Relaxed structures: Na2FeBr4

In Na2FeBr4, one Br atom in 16 (4-fold site) was replaced by Cl, Se or Te. All runs used one cell of 28 atoms, in which the atoms and the lattice relaxed.

Na2FeBr4 (Cmmm), spin-polarized, relaxed in r2SCAN:
{"group": "Cmmm", "cell": {"a": 8.547, "b": 11.551, "c": 3.997}, "sites": [["Br", "4g", 0.211, 0.5, 0], ["Br", "4j", 0, 0.2731, 0.5], ["Fe", "2c", 0, 0.5, 0.5], ["Na", "4e", 0.25, 0.25, 0]]}

Na2FeBr4 (Cmmm), spin-polarized, relaxed in PBEsol:
{"group": "Cmmm", "cell": {"a": 8.6, "b": 11.631, "c": 3.871}, "sites": [["Br", "4g", 0.2074, 0.5, 0], ["Br", "4j", 0, 0.2759, 0.5], ["Fe", "2c", 0, 0.5, 0.5], ["Na", "4e", 0.25, 0.25, 0]]}

Na2FeBr4 (Cmmm), spin-polarized, relaxed in r2SCAN+rVV10:
{"group": "Cmmm", "cell": {"a": 8.405, "b": 11.434, "c": 3.967}, "sites": [["Br", "4g", 0.2148, 0.5, 0], ["Br", "4j", 0, 0.2711, 0.5], ["Fe", "2c", 0, 0.5, 0.5], ["Na", "4e", 0.25, 0.25, 0]]}

Cl substituting for Br (4-fold site) in Na2FeBr4 (Cmmm), 1 in 16, spin-polarized, relaxed in r2SCAN:
{"group": "Imm2", "cell": {"a": 11.468, "b": 15.932, "c": 8.573}, "sites": [["Br", "2a", 0, 0, 0.285], ["Br", "2b", 0, 0.5, 0.2901], ["Br", "2b", 0, 0.5, 0.7107], ["Br", "4d", 0, 0.2487, 0.7107], ["Br", "4d", 0, 0.2498, 0.2903], ["Br", "8e", 0.2279, 0.1243, 0.5016], ["Br", "8e", 0.2288, 0.3749, 0.5011], ["Cl", "2a", 0, 0, 0.6898], ["Fe", "4d", 0, 0.1231, 0.4993], ["Fe", "4d", 0, 0.3751, 0.4992], ["Na", "4c", 0.2405, 0, 0.7533], ["Na", "4c", 0.2492, 0.5, 0.7516], ["Na", "8e", 0.2499, 0.2502, 0.7513]]}

Cl substituting for Br (4-fold site) in Na2FeBr4 (Cmmm), 1 in 16, spin-polarized, relaxed in PBEsol:
{"group": "Imm2", "cell": {"a": 11.535, "b": 15.429, "c": 8.631}, "sites": [["Br", "2a", 0, 0, 0.7147], ["Br", "2b", 0, 0.5, 0.2899], ["Br", "2b", 0, 0.5, 0.7099], ["Br", "4d", 0, 0.2485, 0.2962], ["Br", "4d", 0, 0.2497, 0.7032], ["Br", "8e", 0.2252, 0.1236, 0.4983], ["Br", "8e", 0.2259, 0.3757, 0.4989], ["Cl", "2a", 0, 0, 0.3094], ["Fe", "4d", 0, 0.1193, 0.5009], ["Fe", "4d", 0, 0.3788, 0.501], ["Na", "4c", 0.2402, 0, 0.2463], ["Na", "4c", 0.2492, 0.5, 0.2485], ["Na", "8e", 0.2499, 0.2502, 0.2487]]}

Cl substituting for Br (4-fold site) in Na2FeBr4 (Cmmm), 1 in 16, spin-polarized, relaxed in r2SCAN+rVV10:
{"group": "Imm2", "cell": {"a": 11.351, "b": 15.814, "c": 8.434}, "sites": [["Br", "2a", 0, 0, 0.7189], ["Br", "2b", 0, 0.5, 0.2856], ["Br", "2b", 0, 0.5, 0.7137], ["Br", "4d", 0, 0.2487, 0.2857], ["Br", "4d", 0, 0.2498, 0.7135], ["Br", "8e", 0.23, 0.1244, 0.4983], ["Br", "8e", 0.2308, 0.3749, 0.4988], ["Cl", "2a", 0, 0, 0.3072], ["Fe", "4d", 0, 0.1232, 0.501], ["Fe", "4d", 0, 0.3752, 0.5008], ["Na", "4c", 0.2404, 0, 0.2464], ["Na", "4c", 0.2492, 0.5, 0.2483], ["Na", "8e", 0.2499, 0.2502, 0.2486]]}

Cl substituting for Br (4-fold site) in Na2FeBr4 (Cmmm), 1 in 16, spin-polarized, relaxed in HSE06:
{"group": "Imm2", "cell": {"a": 11.586, "b": 16.022, "c": 8.681}, "sites": [["Br", "2a", 0, 0, 0.2875], ["Br", "2b", 0, 0.5, 0.2922], ["Br", "2b", 0, 0.5, 0.7084], ["Br", "4d", 0, 0.2488, 0.7084], ["Br", "4d", 0, 0.2497, 0.2923], ["Br", "8e", 0.2263, 0.1243, 0.5017], ["Br", "8e", 0.2273, 0.3749, 0.5009], ["Cl", "2a", 0, 0, 0.6886], ["Fe", "4d", 0, 0.1231, 0.4995], ["Fe", "4d", 0, 0.3751, 0.499], ["Na", "4c", 0.2405, 0, 0.7533], ["Na", "4c", 0.2491, 0.5, 0.7516], ["Na", "8e", 0.25, 0.2502, 0.7512]]}

Se substituting for Br (4-fold site) in Na2FeBr4 (Cmmm), 1 in 16, spin-polarized, relaxed in r2SCAN:
28
Lattice="-8.4161 0 0.0164 4.1919 -5.7771 8.2422 4.1919 5.7771 8.2422" pbc="T T T"
Fe -4.371 0.005 1.026
Na 2.087 -2.849 4.147
Na 2.087 2.86 4.147
Na -2.074 -2.837 4.159
Na -2.074 2.848 4.159
Br -2.109 0.005 4.508
Br 2.215 0.005 4.798
Fe -4.053 0.005 6.038
Br 0.014 -3.232 6.25
Br -4.197 -2.676 6.181
Br -4.197 2.687 6.181
Br 0.014 3.243 6.25
Na 2.172 -2.791 8.238
Br -2.618 0.005 8.226
Na 2.172 2.802 8.238
Na -2.176 -2.829 8.279
Na -2.176 2.84 8.279
Br 2.165 0.005 8.84
Br -0.011 -3.515 10.273
Br -0.011 3.526 10.273
Br 4.181 -2.719 10.361
Fe 4.164 0.005 10.412
Br 4.181 2.73 10.361
Br -2.257 0.005 11.972
Br 2.461 0.005 12.548
Fe 3.841 0.005 14.789
Br 6.117 0.005 16.164
Se 1.99 0.005 16.316

Se substituting for Br (4-fold site) in Na2FeBr4 (Cmmm), 1 in 16, spin-polarized, relaxed in PBEsol:
28
Lattice="-8.3763 0 -0.0019 4.1899 -5.7386 8.2391 4.1899 5.7386 8.2391" pbc="T T T"
Fe -4.423 0.005 1.169
Na -6.266 -2.861 4.12
Na -2.082 -2.855 4.148
Na -6.266 2.871 4.12
Na -2.082 2.866 4.148
Br -2.237 0.005 4.674
Br 2.263 0.005 4.652
Br 0.025 -3.396 6.21
Br -4.188 -2.626 6.205
Fe -4.18 0.005 6.192
Br -4.188 2.637 6.205
Br 0.025 3.407 6.21
Na -2.099 -2.837 8.251
Na 2.122 -2.839 8.255
Br -2.49 0.005 8.261
Br 2.494 0.005 8.282
Na -2.099 2.847 8.251
Na 2.122 2.849 8.255
Br 0.02 -3.427 10.283
Br 4.192 -2.628 10.313
Fe 4.205 0.005 10.343
Br 4.192 2.638 10.313
Br 0.02 3.437 10.283
Br -2.22 0.005 11.848
Br 2.303 0.005 11.931
Fe 3.961 0.005 15.252
Se 1.931 0.005 16.451
Br 6.199 0.005 16.456

Se substituting for Br (4-fold site) in Na2FeBr4 (Cmmm), 1 in 16, spin-polarized, relaxed in r2SCAN+rVV10:
28
Lattice="-8.3002 0 0.0046 4.1454 -5.7349 8.0836 4.1454 5.7349 8.0836" pbc="T T T"
Fe -4.311 0.005 1.067
Na -2.053 -2.808 4.076
Na 2.069 -2.827 4.066
Na -2.053 2.819 4.076
Na 2.069 2.837 4.066
Br -2.109 0.005 4.394
Br 2.174 0.005 4.602
Fe -4.047 0.005 5.975
Br 0.013 -3.194 6.119
Br -4.144 -2.67 6.068
Br -4.144 2.681 6.068
Br 0.013 3.205 6.119
Na -2.125 -2.809 8.111
Na 2.138 -2.798 8.09
Br -2.454 0.005 8.087
Na -2.125 2.82 8.111
Na 2.138 2.808 8.09
Br 2.238 0.005 8.484
Br 0.004 -3.436 10.078
Br 0.004 3.447 10.078
Br 4.141 -2.706 10.158
Fe 4.151 0.005 10.196
Br 4.141 2.717 10.158
Br -2.224 0.005 11.843
Br 2.384 0.005 12.258
Fe 3.816 0.005 14.474
Br 6.076 0.005 15.878
Se 1.971 0.005 16.014

Se substituting for Br (4-fold site) in Na2FeBr4 (Cmmm), 1 in 16, spin-polarized, relaxed in HSE06:
28
Lattice="-8.5497 0 0.0306 4.2447 -5.8067 8.3584 4.2447 5.8067 8.3584" pbc="T T T"
Fe -4.405 0.005 1.073
Na 2.103 -2.855 4.214
Na -2.097 -2.828 4.226
Na -2.097 2.839 4.226
Na 2.103 2.866 4.214
Br -2.142 0.005 4.588
Br 2.237 0.005 4.903
Fe -4.118 0.005 6.114
Br 0.009 -3.264 6.345
Br -4.268 -2.699 6.264
Br -4.268 2.71 6.264
Br 0.009 3.274 6.345
Na 2.223 -2.762 8.334
Na 2.223 2.773 8.334
Na -2.255 -2.839 8.398
Br -2.733 0.005 8.356
Na -2.255 2.849 8.398
Br 2.134 0.005 9.074
Br -0.033 -3.55 10.421
Br -0.033 3.56 10.421
Br 4.226 -2.73 10.512
Br 4.226 2.74 10.512
Fe 4.213 0.005 10.554
Br -2.353 0.005 12.169
Br 2.498 0.005 12.775
Fe 3.899 0.005 14.943
Br 6.14 0.005 16.367
Se 2.088 0.005 16.514

Te substituting for Br (4-fold site) in Na2FeBr4 (Cmmm), 1 in 16, spin-polarized, relaxed in r2SCAN (doubtful: the smearing may have much effect on the result):
{"group": "Imm2", "cell": {"a": 11.697, "b": 16.293, "c": 8.45}, "sites": [["Br", "2a", 0, 0, 0.7345], ["Br", "2b", 0, 0.5, 0.2949], ["Br", "2b", 0, 0.5, 0.71], ["Br", "4d", 0, 0.2669, 0.2785], ["Br", "4d", 0, 0.2741, 0.7363], ["Br", "8e", 0.2062, 0.1228, 0.5048], ["Br", "8e", 0.2295, 0.374, 0.5016], ["Fe", "4d", 0, 0.0802, 0.4737], ["Fe", "4d", 0, 0.3708, 0.5045], ["Na", "4c", 0.2367, 0.5, 0.7525], ["Na", "4c", 0.2457, 0.5, 0.2598], ["Na", "8e", 0.2498, 0.2508, 0.7532], ["Te", "2a", 0, 0, 0.2119]]}

Te substituting for Br (4-fold site) in Na2FeBr4 (Cmmm), 1 in 16, spin-polarized, relaxed in PBEsol:
{"group": "Imm2", "cell": {"a": 11.604, "b": 16.419, "c": 8.37}, "sites": [["Br", "2a", 0, 0, 0.2616], ["Br", "2b", 0, 0.5, 0.296], ["Br", "2b", 0, 0.5, 0.7014], ["Br", "4d", 0, 0.2775, 0.726], ["Br", "4d", 0, 0.2814, 0.2643], ["Br", "8e", 0.201, 0.1236, 0.4943], ["Br", "8e", 0.2265, 0.3753, 0.4969], ["Fe", "4d", 0, 0.0731, 0.5282], ["Fe", "4d", 0, 0.3731, 0.4978], ["Na", "4c", 0.2385, 0.5, 0.2404], ["Na", "4c", 0.2482, 0.5, 0.7423], ["Na", "8e", 0.2497, 0.251, 0.2452], ["Te", "2a", 0, 0, 0.7973]]}

Te substituting for Br (4-fold site) in Na2FeBr4 (Cmmm), 1 in 16, spin-polarized, relaxed in r2SCAN+rVV10 (doubtful: this method may have relaxed the cell to another structure than the given one):
{"group": "Imm2", "cell": {"a": 11.681, "b": 15.78, "c": 8.358}, "sites": [["Br", "2a", 0, 0, 0.2933], ["Br", "2b", 0, 0.5, 0.2729], ["Br", "2b", 0, 0.5, 0.703], ["Br", "4d", 0, 0.2462, 0.7098], ["Br", "4d", 0, 0.2605, 0.2657], ["Br", "8e", 0.2181, 0.1231, 0.4968], ["Br", "8e", 0.2278, 0.3737, 0.4983], ["Fe", "4d", 0, 0.1013, 0.5392], ["Fe", "4d", 0, 0.3711, 0.4849], ["Na", "4c", 0.2369, 0.5, 0.2481], ["Na", "4c", 0.2488, 0.5, 0.7418], ["Na", "8e", 0.2483, 0.2505, 0.2468], ["Te", "2a", 0, 0, 0.7841]]}

Te substituting for Br (4-fold site) in Na2FeBr4 (Cmmm), 1 in 16, spin-polarized, relaxed in HSE06 (doubtful: this method may have relaxed the cell to another structure than the given one):
{"group": "Imm2", "cell": {"a": 11.899, "b": 16.019, "c": 8.607}, "sites": [["Br", "2a", 0, 0, 0.2969], ["Br", "2b", 0, 0.5, 0.2817], ["Br", "2b", 0, 0.5, 0.6984], ["Br", "4d", 0, 0.2431, 0.7029], ["Br", "4d", 0, 0.2628, 0.2712], ["Br", "8e", 0.2151, 0.1225, 0.4961], ["Br", "8e", 0.2243, 0.3733, 0.5003], ["Fe", "4d", 0, 0.1018, 0.5353], ["Fe", "4d", 0, 0.3716, 0.4866], ["Na", "4c", 0.2375, 0.5, 0.2507], ["Na", "4c", 0.2488, 0.5, 0.7412], ["Na", "8e", 0.2468, 0.2513, 0.2466], ["Te", "2a", 0, 0, 0.7751]]}
